Relaxed structures from a DFT study of F at the asymmetric 52.2° grain boundary (3 -4 0)/(2 -11 10) (Σ75) in bcc W

They can include metastable forms and reference structures, such as a clean host or a free molecule. Learned potentials proposed many of the starting structures, and made any amorphous part.

A form of the boundary (F8W290), relaxed in r2SCAN:
298
Lattice="9.507 0 0.0057 -3.169 15.8449 0.0025 1.835 1.6191 31.6435" pbc="T T T"
W 0.814 6.805 0.166
W 3.98 6.815 0.156
W 7.148 6.816 0.158
W -0.752 4.58 0.467
W 2.412 4.581 0.454
W 5.583 4.582 0.454
W 0.821 2.35 0.77
W 3.992 2.354 0.752
W 7.158 2.355 0.766
W 2.376 0.151 1.118
W 5.539 0.159 1.135
W 8.706 0.154 1.125
W -2.417 13.814 1.456
W 0.756 13.811 1.465
W 3.917 13.814 1.465
W -0.844 11.586 1.743
W 5.492 11.603 1.746
W 2.328 11.591 1.758
W 0.783 9.335 2.032
W 3.941 9.353 2.036
W 7.101 9.355 2.023
W -0.764 7.113 2.395
W 2.41 7.108 2.392
W 5.584 7.119 2.376
W 4.023 4.905 2.647
W 0.856 4.905 2.674
W 7.2 4.916 2.658
W 2.43 2.666 2.934
W 5.606 2.68 2.941
W 8.761 2.662 2.955
W 0.749 0.449 3.391
W 3.938 0.458 3.405
W 7.075 0.466 3.423
W -0.869 14.128 3.706
W 5.463 14.148 3.712
W 2.29 14.159 3.75
W 0.701 11.909 3.937
W 3.864 11.923 3.949
W 7.035 11.94 3.94
W -0.84 9.646 4.161
W 2.361 9.621 4.217
W 5.499 9.666 4.191
W 4.043 7.418 4.586
W 7.19 7.393 4.587
W 0.844 7.379 4.675
W -0.636 5.188 4.924
W 2.544 5.186 4.902
W 5.693 5.213 4.894
W 4.131 2.964 5.04
W 0.958 2.986 5.054
W 7.281 2.986 5.063
W 2.257 0.763 5.631
W 8.511 0.727 5.754
W -1.004 12.172 6.141
W 2.184 12.153 6.127
W 5.38 12.295 6.128
W 0.577 14.388 6.094
W 3.722 14.431 6.077
W 6.964 14.48 6.051
W 0.644 9.899 6.217
W 7.069 9.919 6.266
W 5.184 0.783 6.399
W 3.842 10.011 6.367
F 7.391 7.763 6.772
W 2.48 7.6 6.853
W 4.311 5.277 7.09
W 2.878 2.978 7.203
W 9.14 2.955 7.189
W 1.187 5.212 7.241
W 6.031 3.248 7.253
W 7.595 5.369 7.297
F 5.434 9.303 7.488
F 4.389 7.241 7.843
W -0.06 7.611 7.79
W 1.955 9.899 8.347
W -0.815 10.507 8.39
W 6.046 11.24 8.447
W 3.46 12.123 8.45
W 0.753 12.744 8.477
W -1.881 13.461 8.486
W 5.023 14.293 8.492
W 2.308 14.993 8.599
W -0.329 15.788 8.581
W 9.695 0.671 8.757
F 6.351 7.958 8.923
W 7.044 1.337 8.983
W 4.357 2.039 9.227
W 1.589 2.894 9.409
W 8.454 3.7 9.49
W 5.838 4.4 9.587
W 3.199 5.025 9.647
W 0.591 5.867 9.772
W 7.535 6.537 9.908
W 4.79 7.241 10.061
W 2.253 7.993 10.15
W -0.324 8.787 10.274
W 6.549 9.54 10.397
W 3.887 10.267 10.44
W 1.248 11.054 10.601
W -1.393 11.77 10.657
W 5.477 12.512 10.704
W 2.833 13.273 10.782
W 0.175 14.002 10.828
W 7.043 14.729 10.886
W 4.401 15.462 11.01
W 1.737 16.165 11.139
W 2.246 1.051 11.269
W 9.098 1.793 11.396
W 6.451 2.534 11.52
W 3.797 3.269 11.644
W 1.137 4.018 11.79
W 8.016 4.753 11.901
W 5.366 5.503 11.978
W 2.72 6.212 12.112
W 0.115 6.968 12.232
W 7.003 7.719 12.329
W 4.364 8.447 12.407
W 1.739 9.203 12.535
W -0.899 9.963 12.651
W 5.975 10.706 12.739
W 3.349 11.444 12.821
W 0.695 12.202 12.926
W 7.558 12.947 13.005
W 4.921 13.677 13.092
W 2.272 14.404 13.199
W -0.378 15.144 13.289
W 6.482 15.871 13.394
W 6.999 0.753 13.509
W 4.354 1.489 13.633
W 1.705 2.222 13.747
W 8.56 2.952 13.868
W 5.918 3.69 13.982
W 3.284 4.434 14.088
W 0.636 5.171 14.209
W 7.501 5.914 14.309
W 4.868 6.66 14.409
W 2.24 7.405 14.518
W -0.393 8.15 14.625
W 6.469 8.894 14.723
W 3.843 9.645 14.823
W 1.211 10.39 14.93
W 8.075 11.136 15.029
W 5.436 11.878 15.131
W 2.798 12.62 15.229
W 0.155 13.359 15.331
W 7.017 14.095 15.439
W 4.375 14.829 15.544
W 1.728 15.562 15.653
W -0.919 16.292 15.769
W 9.111 1.181 15.873
W 6.464 1.911 15.989
W 3.817 2.644 16.098
W 1.175 3.377 16.203
W 8.037 4.114 16.311
W 5.395 4.853 16.413
W 2.756 5.595 16.51
W 0.117 6.337 16.613
W 6.981 7.083 16.712
W 4.349 7.828 16.819
W 1.723 8.579 16.919
W 8.585 9.323 17.017
W 5.952 10.068 17.124
W 3.324 10.813 17.233
W 0.691 11.559 17.333
W 7.556 12.302 17.433
W 4.908 13.039 17.554
W 2.274 13.783 17.66
W -0.368 14.521 17.774
W 6.487 15.251 17.895
W 3.838 15.984 18.009
W 1.193 16.72 18.133
W 1.711 1.602 18.248
W 8.57 2.329 18.353
W 5.92 3.069 18.443
W 3.271 3.796 18.55
W 0.634 4.525 18.637
W 7.497 5.271 18.716
W 4.843 6.029 18.821
W 2.217 6.766 18.903
W 9.091 7.51 18.991
W 6.453 8.27 19.106
W 3.828 9.026 19.235
W 1.189 9.754 19.313
W 8.077 10.505 19.41
W 5.472 11.26 19.53
W 2.826 11.97 19.664
W 0.177 12.72 19.741
W 7.055 13.455 19.852
W 4.395 14.204 19.998
W 1.741 14.939 20.122
W -0.906 15.68 20.246
W 5.946 16.422 20.373
W 6.455 1.308 20.503
W 3.791 2.011 20.632
W 1.149 2.744 20.756
W 8.017 3.471 20.814
W 5.359 4.2 20.86
W 2.715 4.961 20.938
W 9.585 5.703 20.985
W 6.945 6.419 21.041
W 4.305 7.206 21.202
W 1.643 7.933 21.245
W 8.516 8.686 21.368
W 5.939 9.48 21.492
W 3.402 10.232 21.581
W 0.657 10.936 21.734
W 7.601 11.606 21.87
W 4.993 12.448 21.995
W 2.354 13.073 22.055
W -0.262 13.773 22.152
W 6.603 14.579 22.233
W 3.836 15.434 22.415
F 1.841 9.515 22.719
W 1.148 16.136 22.659
W -1.503 16.802 22.884
W 5.884 2.479 23.043
W 8.522 1.685 23.061
W 3.169 3.18 23.15
W 10.074 4.012 23.156
W 7.439 4.729 23.164
W 4.732 5.35 23.192
W 2.146 6.233 23.195
W 9.007 6.966 23.252
W 6.237 7.574 23.295
F 3.803 10.232 23.799
W 8.252 9.862 23.852
F 2.758 8.17 24.154
W 0.597 12.104 24.345
W 7.005 12.261 24.4
W 2.161 14.225 24.389
W 5.314 14.495 24.439
W -0.948 14.518 24.453
W 3.881 12.196 24.552
W 5.712 9.873 24.789
F 0.801 9.71 24.87
W 3.008 16.69 25.242
W 4.35 7.462 25.275
W 1.123 7.554 25.376
W 7.548 7.574 25.425
W 7.615 3.085 25.548
W 2.812 5.178 25.514
W 6.008 5.32 25.515
W 9.196 5.301 25.501
W 1.228 2.992 25.591
W 4.47 3.042 25.565
W -0.319 16.745 25.888
W 5.935 16.71 26.011
W 0.911 14.487 26.579
W 4.061 14.509 26.602
W 7.234 14.487 26.588
W 2.499 12.26 26.748
W 5.648 12.287 26.74
W 8.828 12.285 26.718
W 7.348 10.094 26.966
W 1.002 10.08 27.055
W 4.149 10.055 27.056
W 5.831 7.852 27.425
W 2.693 7.807 27.45
W 9.032 7.827 27.481
W 1.157 5.533 27.702
W 4.328 5.55 27.693
W 7.491 5.563 27.705
W 2.729 3.324 27.93
W 5.902 3.314 27.892
W 9.061 3.345 27.936
W 1.117 17.007 28.219
W 4.254 17.015 28.237
W 7.443 17.024 28.251
W -0.569 14.811 28.687
W 2.586 14.793 28.701
W 5.762 14.807 28.708
W 0.992 12.557 28.984
W 4.17 12.568 28.995
W 7.336 12.568 28.968
W 8.956 10.359 29.247
W 2.608 10.353 29.266
W 5.782 10.365 29.25
W 1.091 8.118 29.619
W 4.251 8.12 29.606
W 7.409 8.138 29.61
W 2.7 5.87 29.896
W 5.864 5.882 29.884
W 9.036 5.887 29.899
W 4.275 3.659 30.177
W 7.436 3.662 30.177
W 10.609 3.659 30.186
W -0.514 17.319 30.517
W 2.653 17.314 30.507
W 5.816 17.321 30.524
W 1.034 15.118 30.876
W 4.2 15.119 30.89
W 7.371 15.122 30.872
W 2.609 12.891 31.188
W 5.78 12.892 31.188
W 8.944 12.893 31.175
W 1.044 10.657 31.484
W 4.213 10.658 31.486
W 7.378 10.668 31.476

A form of the boundary (F8W290), relaxed in r2SCAN:
298
Lattice="9.507 0 -0.0014 -3.169 15.8449 -0.0153 1.8284 1.6708 31.605" pbc="T T T"
W 0.817 6.806 0.163
W 3.977 6.815 0.155
W 7.145 6.816 0.157
W -0.753 4.582 0.472
W 2.41 4.583 0.457
W 5.582 4.587 0.453
W 0.821 2.352 0.767
W 3.991 2.357 0.754
W 7.156 2.355 0.764
W 2.375 0.153 1.117
W 5.538 0.156 1.135
W 8.704 0.155 1.124
W -2.419 13.809 1.452
W 0.756 13.809 1.464
W 3.915 13.81 1.464
W -0.843 11.589 1.739
W 5.491 11.597 1.747
W 2.33 11.591 1.759
W 0.792 9.338 2.042
W 3.944 9.355 2.036
W 7.101 9.364 2.017
W -0.757 7.117 2.392
W 2.409 7.109 2.4
W 5.584 7.127 2.377
W 0.852 4.903 2.675
W 4.027 4.907 2.658
W 7.194 4.918 2.663
W 2.427 2.665 2.934
W 5.602 2.683 2.937
W 8.752 2.662 2.957
W 0.739 0.443 3.38
W 3.93 0.454 3.409
W 7.066 0.464 3.42
W -0.874 14.12 3.7
W 5.455 14.143 3.705
W 2.286 14.153 3.748
W 0.704 11.908 3.941
W 7.027 11.933 3.935
W 3.862 11.909 3.95
W 2.388 9.618 4.247
W -0.823 9.664 4.157
W 5.5 9.658 4.228
W 7.231 7.439 4.505
W 4.01 7.401 4.554
W 0.848 7.375 4.697
W -0.639 5.191 4.934
W 2.532 5.174 4.904
W 5.695 5.193 4.894
W 0.948 2.97 5.048
W 4.126 2.97 5.038
W 7.271 2.997 5.067
W 2.244 0.734 5.618
W 8.49 0.716 5.731
W 6.948 14.467 6.04
W 2.181 12.143 6.127
W -1.025 12.17 6.146
W 5.349 12.261 6.122
W 0.569 14.364 6.09
W 3.713 14.408 6.066
W 0.658 9.894 6.213
W 7.067 9.906 6.283
W 5.174 0.765 6.373
W 3.962 9.954 6.408
F 7.54 7.928 6.739
F 5.904 6.381 6.807
W 2.532 7.528 6.926
W 2.847 2.918 7.18
W 9.126 2.903 7.185
W 1.164 5.191 7.238
W 4.196 5.217 7.172
W 6.03 3.173 7.269
W 7.712 5.306 7.403
F 4.45 8.275 7.479
W -0.037 7.617 7.781
W 1.906 9.912 8.345
W -0.808 10.523 8.378
W 6.099 11.261 8.396
W 3.473 12.109 8.432
W 0.752 12.749 8.475
W -1.88 13.478 8.483
W 5.013 14.299 8.483
W 2.301 14.993 8.59
W -0.334 15.79 8.585
W 9.686 0.668 8.766
F 6.273 7.952 8.787
W 7.029 1.332 8.99
W 4.331 2.053 9.225
W 1.578 2.895 9.407
W 8.444 3.682 9.487
W 5.821 4.384 9.587
W 3.175 5.102 9.581
W 0.544 5.867 9.761
W 7.484 6.566 9.877
W 4.751 7.256 10.025
W 2.229 7.999 10.119
W -0.35 8.791 10.261
W 6.518 9.52 10.316
W 3.896 10.261 10.401
W 1.243 11.054 10.591
W -1.401 11.771 10.648
W 5.473 12.511 10.682
W 2.827 13.273 10.764
W 0.167 14.004 10.819
W 7.032 14.734 10.882
W 4.389 15.458 11.006
W 1.724 16.169 11.131
W 2.235 1.055 11.264
W 9.085 1.797 11.392
W 6.433 2.538 11.511
W 3.773 3.278 11.64
W 1.123 4.03 11.771
W 7.992 4.765 11.884
W 5.337 5.519 11.949
W 2.695 6.226 12.094
W 0.088 6.977 12.211
W 6.983 7.733 12.297
W 4.344 8.456 12.377
W 1.723 9.21 12.52
W -0.92 9.964 12.628
W 5.964 10.706 12.704
W 3.339 11.448 12.799
W 0.684 12.205 12.913
W 7.547 12.948 12.99
W 4.91 13.677 13.074
W 2.261 14.406 13.185
W -0.39 15.148 13.278
W 6.469 15.874 13.381
W 6.985 0.757 13.499
W 4.339 1.498 13.619
W 1.688 2.23 13.735
W 8.543 2.962 13.851
W 5.902 3.7 13.966
W 3.266 4.444 14.071
W 0.615 5.18 14.193
W 7.479 5.924 14.289
W 4.85 6.67 14.387
W 2.223 7.412 14.499
W -0.409 8.155 14.607
W 6.452 8.898 14.699
W 3.832 9.649 14.803
W 1.197 10.393 14.913
W 8.062 11.138 15.012
W 5.423 11.879 15.111
W 2.788 12.62 15.211
W 0.144 13.36 15.315
W 7.004 14.098 15.422
W 4.363 14.831 15.527
W 1.716 15.564 15.637
W -0.932 16.296 15.751
W 9.094 1.188 15.856
W 6.446 1.92 15.97
W 3.799 2.654 16.08
W 1.158 3.387 16.185
W 8.018 4.125 16.292
W 5.374 4.864 16.396
W 2.739 5.606 16.496
W 0.1 6.347 16.595
W 6.965 7.091 16.694
W 4.33 7.835 16.804
W 1.71 8.586 16.907
W 8.571 9.33 17
W 5.939 10.072 17.108
W 3.312 10.814 17.22
W 0.682 11.561 17.318
W 7.547 12.305 17.414
W 4.896 13.04 17.536
W 2.26 13.784 17.641
W -0.381 14.523 17.756
W 6.474 15.254 17.872
W 3.823 15.987 17.988
W 1.177 16.728 18.108
W 1.693 1.61 18.226
W 8.552 2.336 18.329
W 5.901 3.078 18.421
W 3.252 3.807 18.533
W 0.615 4.537 18.617
W 7.477 5.279 18.694
W 4.823 6.037 18.808
W 2.198 6.779 18.903
W 9.082 7.52 18.979
W 6.439 8.274 19.087
W 3.818 9.028 19.23
W 1.179 9.751 19.31
W 8.074 10.508 19.396
W 5.467 11.259 19.513
W 2.825 11.966 19.658
W 0.17 12.719 19.723
W 7.039 13.454 19.836
W 4.389 14.206 19.967
W 1.729 14.947 20.096
W -0.923 15.688 20.215
W 5.927 16.429 20.343
W 6.438 1.315 20.476
W 3.773 2.026 20.601
W 1.13 2.75 20.725
W 7.995 3.48 20.788
W 5.334 4.211 20.843
W 2.689 4.973 20.925
W 9.562 5.713 20.959
W 6.919 6.43 21.016
W 4.266 7.223 21.206
W 1.644 7.965 21.291
W 8.512 8.694 21.346
W 5.933 9.485 21.488
W 3.411 10.229 21.582
W 0.678 10.918 21.73
W 7.618 11.617 21.846
W 4.987 12.383 22.026
W 2.341 13.101 22.02
W -0.283 13.802 22.12
W 6.584 14.589 22.2
W 3.831 15.432 22.382
W 1.133 16.152 22.617
F 1.889 9.533 22.82
W -1.524 16.816 22.841
W 8.496 1.695 23.022
W 5.861 2.491 23.017
W 3.148 3.186 23.124
W 10.042 4.006 23.124
W 7.41 4.735 23.132
W 4.689 5.375 23.175
W 2.063 6.224 23.211
W 8.97 6.961 23.228
W 6.256 7.573 23.261
W 8.199 9.867 23.826
F 3.712 9.209 24.128
W 0.45 12.179 24.204
W 2.132 14.312 24.337
W 3.965 12.267 24.435
W 6.998 12.293 24.369
W -0.964 14.581 24.422
W 5.315 14.567 24.427
W 5.63 9.956 24.681
F 2.258 11.103 24.8
F 0.622 9.557 24.868
W 4.2 7.53 25.199
W 2.988 16.72 25.234
W 1.095 7.579 25.324
W 7.504 7.59 25.394
W 4.449 3.076 25.541
W 7.593 3.12 25.517
W 2.813 5.223 25.485
W 5.981 5.342 25.48
W 9.187 5.315 25.461
W 1.214 3.017 25.567
W -0.329 16.769 25.876
W 5.917 16.75 25.989
W 0.891 14.487 26.54
W 4.036 14.514 26.569
W 7.214 14.514 26.559
W 2.467 12.291 26.712
W 5.63 12.31 26.703
W 8.801 12.293 26.673
W 7.314 10.109 26.91
W 0.931 10.045 27.102
W 4.151 10.083 27.053
W 2.662 7.826 27.379
W 8.985 7.821 27.45
W 5.774 7.866 27.36
W 1.135 5.551 27.672
W 4.299 5.576 27.657
W 7.458 5.577 27.666
W 2.707 3.341 27.902
W 5.875 3.332 27.859
W 9.036 3.365 27.907
W 1.095 17.02 28.187
W 4.232 17.03 28.198
W 7.423 17.041 28.227
W -0.59 14.822 28.65
W 2.559 14.801 28.67
W 5.735 14.819 28.673
W 0.968 12.567 28.944
W 4.135 12.577 28.949
W 7.31 12.581 28.932
W 2.578 10.357 29.23
W 5.753 10.375 29.207
W 8.919 10.367 29.215
W 1.061 8.121 29.59
W 4.218 8.13 29.571
W 7.37 8.146 29.565
W 5.832 5.894 29.848
W 2.671 5.888 29.86
W 9.005 5.896 29.868
W 4.247 3.674 30.143
W 7.406 3.675 30.143
W 10.581 3.676 30.155
W -0.542 17.33 30.483
W 2.624 17.328 30.472
W 5.787 17.332 30.49
W 1.005 15.13 30.843
W 7.341 15.132 30.84
W 4.171 15.128 30.853
W 8.915 12.903 31.135
W 2.58 12.897 31.154
W 5.752 12.902 31.15
W 7.345 10.678 31.444
W 1.017 10.668 31.45
W 4.185 10.67 31.452

A form of the boundary (F8W290), relaxed in r2SCAN:
298
Lattice="9.507 0 -0.0028 -3.169 15.8449 -0.0113 1.8509 1.6067 31.6514" pbc="T T T"
W 0.814 6.804 0.164
W 3.979 6.813 0.156
W 7.148 6.814 0.159
W -0.755 4.578 0.47
W 2.409 4.579 0.458
W 5.58 4.58 0.456
W 0.818 2.348 0.772
W 3.989 2.352 0.753
W 7.156 2.354 0.769
W 2.376 0.152 1.117
W 5.539 0.159 1.136
W 8.706 0.154 1.127
W -2.416 13.813 1.455
W 0.759 13.813 1.463
W 3.919 13.812 1.466
W -0.84 11.591 1.739
W 5.496 11.603 1.746
W 2.332 11.593 1.758
W 0.789 9.338 2.029
W 3.942 9.356 2.037
W 7.103 9.357 2.019
W -0.764 7.111 2.391
W 2.407 7.109 2.388
W 5.579 7.12 2.371
W 4.018 4.902 2.65
W 0.852 4.901 2.672
W 7.196 4.915 2.665
W 2.423 2.664 2.939
W 5.602 2.681 2.944
W 8.755 2.664 2.963
W 0.745 0.445 3.393
W 3.936 0.456 3.406
W 7.073 0.464 3.424
W -0.869 14.128 3.704
W 5.462 14.144 3.715
W 2.292 14.157 3.753
W 0.709 11.918 3.934
W 7.037 11.94 3.941
W 3.871 11.918 3.956
W -0.824 9.662 4.148
W 2.373 9.624 4.225
W 5.504 9.663 4.195
W 0.831 7.385 4.642
W 4.039 7.417 4.577
W 7.199 7.402 4.573
W 2.524 5.185 4.902
W 5.68 5.225 4.893
W 4.123 2.955 5.041
W -0.652 5.183 4.95
W 0.948 2.976 5.062
W 7.269 2.981 5.075
W 2.251 0.753 5.631
W 8.505 0.719 5.753
W 2.192 12.146 6.132
W -1 12.174 6.138
W 5.381 12.276 6.144
W 0.578 14.381 6.091
W 3.725 14.421 6.083
W 6.967 14.47 6.058
W 0.648 9.926 6.217
W 7.071 9.915 6.26
W 5.165 0.774 6.41
W 3.896 9.997 6.395
F 7.564 7.893 6.678
W 2.432 7.659 6.785
W 4.22 5.281 7.053
W 9.116 2.924 7.197
W 2.86 2.969 7.205
W 5.994 3.237 7.25
W 1.147 5.205 7.252
W 7.498 5.33 7.272
F 5.506 9.173 7.545
W -0.022 7.61 7.78
F 4.181 7.224 7.903
F 6.375 6.873 8.257
W 1.934 9.888 8.369
W -0.834 10.491 8.402
W 6.039 11.189 8.464
W 3.456 12.09 8.458
W 0.743 12.717 8.475
W -1.898 13.432 8.488
W 5.013 14.263 8.501
W 2.298 14.966 8.601
W -0.345 15.76 8.586
W 9.68 0.647 8.762
W 7.032 1.313 8.981
W 4.345 2.01 9.231
W 1.576 2.873 9.416
W 8.441 3.693 9.491
W 5.811 4.314 9.635
W 3.187 4.98 9.66
W 0.583 5.852 9.786
W 7.529 6.584 9.959
W 4.843 7.256 10.046
W 2.243 7.976 10.166
W -0.381 8.757 10.277
W 6.501 9.489 10.421
W 3.882 10.226 10.438
W 1.235 11.028 10.61
W -1.402 11.753 10.661
W 5.464 12.49 10.707
W 2.821 13.247 10.786
W 0.161 13.975 10.83
W 7.03 14.706 10.892
W 4.39 15.439 11.014
W 1.726 16.138 11.146
W 2.235 1.025 11.273
W 9.087 1.773 11.398
W 6.44 2.505 11.525
W 3.775 3.244 11.656
W 1.125 3.997 11.799
W 8.003 4.74 11.902
W 5.361 5.481 11.985
W 2.731 6.196 12.104
W 0.113 6.947 12.244
W 6.992 7.69 12.341
W 4.352 8.42 12.42
W 1.731 9.182 12.537
W -0.902 9.936 12.657
W 5.965 10.675 12.733
W 3.338 11.422 12.827
W 0.687 12.179 12.934
W 7.548 12.922 13.008
W 4.911 13.651 13.097
W 2.261 14.38 13.204
W -0.387 15.119 13.295
W 6.474 15.846 13.399
W 6.993 0.728 13.515
W 4.345 1.466 13.64
W 1.695 2.198 13.754
W 8.553 2.927 13.873
W 5.91 3.668 13.985
W 3.276 4.414 14.094
W 0.631 5.15 14.209
W 7.496 5.891 14.318
W 4.861 6.637 14.418
W 2.235 7.383 14.522
W -0.399 8.128 14.633
W 6.461 8.873 14.731
W 3.837 9.624 14.828
W 1.204 10.369 14.937
W 8.064 11.114 15.033
W 5.429 11.857 15.137
W 2.79 12.599 15.234
W 0.145 13.337 15.337
W 7.01 14.073 15.442
W 4.367 14.805 15.548
W 1.722 15.539 15.658
W -0.925 16.269 15.774
W 9.104 1.158 15.879
W 6.458 1.888 15.995
W 3.813 2.622 16.105
W 1.17 3.354 16.211
W 8.035 4.09 16.316
W 5.39 4.828 16.42
W 2.751 5.57 16.517
W 0.115 6.313 16.62
W 6.976 7.058 16.717
W 4.342 7.803 16.825
W 1.719 8.554 16.922
W 8.579 9.299 17.021
W 5.945 10.044 17.131
W 3.318 10.79 17.235
W 0.684 11.536 17.335
W 7.548 12.277 17.444
W 4.904 13.013 17.559
W 2.269 13.76 17.668
W -0.373 14.5 17.78
W 6.484 15.229 17.899
W 3.835 15.961 18.013
W 1.187 16.699 18.138
W 1.705 1.581 18.254
W 8.567 2.308 18.358
W 5.919 3.047 18.449
W 3.268 3.776 18.556
W 0.631 4.505 18.645
W 7.492 5.248 18.719
W 4.841 6.005 18.826
W 2.214 6.752 18.92
W 9.082 7.491 18.996
W 6.449 8.245 19.116
W 3.827 9.007 19.233
W 1.187 9.737 19.312
W 8.066 10.48 19.41
W 5.449 11.231 19.549
W 2.818 11.946 19.668
W 0.177 12.687 19.751
W 7.055 13.43 19.855
W 4.404 14.183 19.997
W 1.739 14.922 20.129
W -0.907 15.654 20.255
W 5.945 16.402 20.38
W 6.453 1.289 20.507
W 3.79 1.988 20.639
W 1.15 2.721 20.761
W 8.018 3.452 20.823
W 5.358 4.18 20.867
W 2.715 4.937 20.946
W 9.581 5.674 20.992
W 6.945 6.399 21.043
W 4.297 7.201 21.215
W 1.678 7.938 21.232
W 8.561 8.67 21.376
W 5.937 9.451 21.487
W 3.337 10.171 21.607
W 0.65 10.843 21.694
W 7.596 11.575 21.867
W 4.993 12.447 21.993
W 2.368 13.113 22.018
W -0.261 13.734 22.162
W 6.603 14.554 22.237
W 3.834 15.417 22.422
W 1.147 16.114 22.673
W -1.5 16.78 22.891
W 8.524 1.667 23.067
W 5.881 2.461 23.052
W 3.166 3.164 23.152
W 10.077 3.995 23.165
W 7.437 4.71 23.178
W 4.724 5.337 23.195
W 2.141 6.238 23.189
W 9.014 6.936 23.251
W 6.246 7.539 23.284
F 1.805 10.554 23.396
F 3.999 10.203 23.75
W 8.202 9.817 23.873
F 2.673 8.254 24.108
W 0.682 12.097 24.381
W 7.032 12.222 24.401
W 2.185 14.19 24.403
W 5.319 14.458 24.448
W -0.937 14.503 24.456
W 3.959 12.146 24.6
W 5.747 9.768 24.869
F 0.616 9.534 24.975
W 3.014 16.653 25.243
W 4.283 7.43 25.259
W 1.109 7.512 25.393
W 7.532 7.501 25.436
W 2.798 5.151 25.509
W 5.987 5.281 25.521
W 9.179 5.253 25.515
W 1.212 2.957 25.595
W 4.454 3.006 25.57
W 7.602 3.046 25.562
W -0.325 16.708 25.901
W 5.928 16.674 26.022
W 0.911 14.446 26.579
W 4.057 14.472 26.612
W 7.232 14.451 26.591
W 8.832 12.244 26.703
W 2.499 12.202 26.76
W 5.656 12.242 26.751
W 7.348 10.042 27.011
W 0.981 10.025 27.08
W 4.141 10.01 27.076
W 5.807 7.803 27.428
W 2.675 7.764 27.458
W 9.003 7.765 27.506
W 1.143 5.487 27.712
W 4.309 5.509 27.697
W 7.471 5.509 27.72
W 2.718 3.283 27.938
W 5.887 3.27 27.9
W 9.049 3.299 27.949
W 1.106 16.963 28.229
W 4.244 16.971 28.247
W 7.434 16.982 28.261
W 2.578 14.746 28.709
W -0.575 14.763 28.69
W 5.756 14.764 28.714
W 0.984 12.512 28.988
W 4.161 12.526 29.003
W 7.327 12.526 28.981
W 2.601 10.307 29.283
W 5.772 10.318 29.265
W 8.944 10.316 29.262
W 1.076 8.07 29.634
W 4.237 8.071 29.616
W 7.39 8.089 29.625
W 2.684 5.824 29.907
W 5.847 5.834 29.895
W 9.02 5.836 29.914
W 4.26 3.615 30.187
W 7.421 3.614 30.191
W 10.595 3.614 30.199
W -0.527 17.273 30.526
W 2.64 17.268 30.517
W 5.804 17.275 30.536
W 1.023 15.073 30.884
W 4.191 15.075 30.9
W 7.361 15.079 30.881
W 2.6 12.847 31.198
W 5.77 12.848 31.196
W 8.935 12.849 31.183
W 1.032 10.613 31.495
W 4.201 10.614 31.497
W 7.365 10.623 31.49
